Relaxed point defects in HfZrC2 (R-3m)

Each is one defect in a periodic cell, named by the atoms that it adds and removes. Nearby atoms may have rearranged, and its site needn't be the most stable one. Unless it was free, the lattice is the bulk crystal's, which may come from another functional.

Cu in place of one Hf atom (C32CuHf15Zr16), relaxed in r2SCAN:
64
Lattice="6.6127 -3.8178 -5.3993 0 7.6357 -5.3993 6.6127 3.8178 5.3993" pbc="T T T"
C 6.613 -1.866 -6.752
C 1.69 6.66 -6.752
C 11.535 6.66 -6.752
C 4.959 0.956 -6.73
C 8.267 0.956 -6.73
C 3.307 3.816 -6.73
C 6.613 3.818 -6.746
C 9.918 3.816 -6.73
C 4.961 6.681 -6.73
C 8.264 6.681 -6.73
Hf 4.968 -0.969 -5.399
Hf 3.306 1.909 -5.399
Hf 6.613 1.909 -5.403
Hf 1.645 4.787 -5.399
Hf 4.959 4.772 -5.403
Hf 8.266 4.772 -5.403
C 6.613 -0.012 -4.076
C 4.959 2.863 -4.072
C 8.266 2.863 -4.072
C 3.296 5.733 -4.076
C 6.613 5.727 -4.072
C 9.93 5.733 -4.076
Zr 3.306 -1.909 -2.7
Zr 6.613 -1.921 -2.721
Zr 1.643 0.948 -2.678
Zr 11.583 0.948 -2.678
Zr 4.958 0.952 -2.7
Zr 8.267 0.952 -2.7
Zr 0 3.818 -2.7
Zr 3.304 3.818 -2.7
Zr 6.613 3.818 -2.7
Zr 9.921 3.818 -2.7
Zr 1.643 6.687 -2.721
Zr 4.958 6.683 -2.7
Zr 8.267 6.683 -2.7
Zr 11.583 6.687 -2.721
Zr 6.613 9.557 -2.678
C 3.296 1.903 -1.323
C 6.613 1.908 -1.327
C 9.93 1.903 -1.323
C 4.959 4.773 -1.327
C 8.266 4.773 -1.327
C 6.613 7.648 -1.323
Cu 0 0 0
Hf 3.29 0 0
Hf 6.613 0 0
Hf 9.936 0 0
Hf 1.645 2.849 0
Hf 4.959 2.863 0.004
Hf 8.266 2.863 0.004
Hf 3.306 5.727 0
Hf 6.613 5.727 0.004
Hf 4.968 8.604 0
C 4.961 0.955 1.33
C 8.264 0.955 1.33
C 3.307 3.82 1.33
C 6.613 3.818 1.347
C 9.918 3.82 1.33
C 4.959 6.679 1.33
C 8.267 6.679 1.33
C 1.69 0.976 1.353
C 11.535 0.976 1.353
C 6.613 9.502 1.353
Zr 3.306 1.909 2.7

Cu in place of one Zr atom (C32CuHf16Zr15), relaxed in r2SCAN:
64
Lattice="6.6127 -3.8178 -5.3993 0 7.6357 -5.3993 6.6127 3.8178 5.3993" pbc="T T T"
C 6.613 -1.906 -6.729
C 4.958 0.954 -6.73
C 8.268 0.954 -6.73
C 3.305 3.816 -6.73
C 6.613 3.818 -6.715
C 9.92 3.816 -6.73
C 1.655 6.68 -6.729
C 4.96 6.683 -6.73
C 8.265 6.683 -6.73
C 11.57 6.68 -6.729
Hf 4.957 -0.951 -5.399
Hf 3.306 1.909 -5.399
Hf 6.613 1.923 -5.384
Hf 1.655 4.769 -5.399
Hf 4.972 4.765 -5.384
Hf 8.253 4.765 -5.384
C 6.613 0.017 -4.066
C 4.935 2.849 -4.097
C 8.29 2.849 -4.097
C 3.321 5.718 -4.066
C 9.905 5.718 -4.066
C 6.613 5.755 -4.097
Zr 3.306 -1.909 -2.7
Zr 6.613 -1.905 -2.698
Zr 1.656 0.956 -2.701
Zr 4.974 0.98 -2.7
Zr 8.251 0.98 -2.7
Zr 11.569 0.956 -2.701
Zr 0 3.818 -2.7
Zr 3.335 3.818 -2.7
Cu 6.613 3.818 -2.7
Zr 9.89 3.818 -2.7
Zr 1.656 6.679 -2.698
Zr 4.974 6.656 -2.7
Zr 8.251 6.656 -2.7
Zr 11.569 6.679 -2.698
Zr 6.613 9.541 -2.701
C 3.321 1.917 -1.334
C 6.613 1.881 -1.303
C 9.905 1.917 -1.334
C 4.935 4.786 -1.303
C 8.29 4.786 -1.303
C 6.613 7.619 -1.334
Hf 0 0 0
Hf 3.311 0 0
Hf 6.613 0 0
Hf 9.915 0 0
Hf 1.655 2.867 0
Hf 4.972 2.871 -0.016
Hf 8.253 2.871 -0.016
Hf 3.306 5.727 0
Hf 6.613 5.712 -0.016
Hf 4.957 8.586 0
C 1.655 0.956 1.33
C 4.96 0.953 1.33
C 8.265 0.953 1.33
C 11.57 0.956 1.33
C 3.305 3.819 1.33
C 6.613 3.818 1.316
C 9.92 3.819 1.33
C 4.958 6.681 1.33
C 8.268 6.681 1.33
C 6.613 9.542 1.33
Zr 3.306 1.909 2.7

Cu in place of one C atom (C31CuHf16Zr16), relaxed in r2SCAN:
64
Lattice="6.6127 -3.8178 -5.3993 0 7.6357 -5.3993 6.6127 3.8178 5.3993" pbc="T T T"
C 6.617 -1.911 -6.733
C 4.963 0.951 -6.725
C 8.27 0.951 -6.725
C 3.306 3.823 -6.725
Cu 6.618 3.821 -6.711
C 9.928 3.823 -6.725
C 1.654 6.686 -6.733
C 4.959 6.686 -6.725
C 8.274 6.686 -6.725
C 11.58 6.685 -6.733
Hf 3.311 1.912 -5.398
Hf 6.616 1.768 -5.306
Hf 4.839 4.846 -5.306
Hf 8.394 4.846 -5.305
C 6.616 -0.006 -4.067
C 4.961 2.864 -4.068
C 8.272 2.864 -4.068
C 3.303 5.733 -4.067
C 6.617 5.731 -4.068
C 9.93 5.733 -4.067
Zr 6.616 -1.785 -2.793
Zr 1.762 6.623 -2.793
Zr 11.471 6.623 -2.792
Zr 3.309 -1.906 -2.698
Zr 4.941 0.968 -2.679
Zr 8.292 0.968 -2.679
Zr 0.004 3.818 -2.698
Zr 3.309 3.795 -2.679
Zr 6.617 3.82 -2.703
Zr 9.924 3.795 -2.679
Zr 4.985 6.697 -2.679
Zr 8.249 6.697 -2.679
C 3.31 1.911 -1.328
C 6.617 1.913 -1.325
C 9.923 1.911 -1.328
C 4.965 4.774 -1.325
C 8.268 4.773 -1.325
C 6.617 7.638 -1.328
Hf 0.004 0.002 -0.003
Hf 3.309 0.03 -0.016
Hf 6.617 0.001 0.002
Hf 9.924 0.03 -0.016
Hf 1.68 2.851 -0.016
Hf 4.97 2.869 0.005
Hf 8.263 2.869 0.005
Hf 11.553 2.851 -0.016
Hf 3.309 5.73 0.002
Hf 6.616 5.721 0.005
Hf 4.988 8.58 -0.016
Hf 8.245 8.579 -0.016
C 1.659 0.958 1.325
C 4.966 0.962 1.331
C 8.267 0.962 1.331
C 11.574 0.958 1.325
C 3.316 3.82 1.331
C 6.617 3.82 1.329
C 9.917 3.82 1.331
C 4.966 6.679 1.331
C 8.267 6.679 1.331
C 6.617 9.545 1.325
Zr 3.312 1.912 2.701
Zr 6.617 1.918 2.694
Zr 4.969 4.771 2.694
Zr 8.264 4.771 2.695
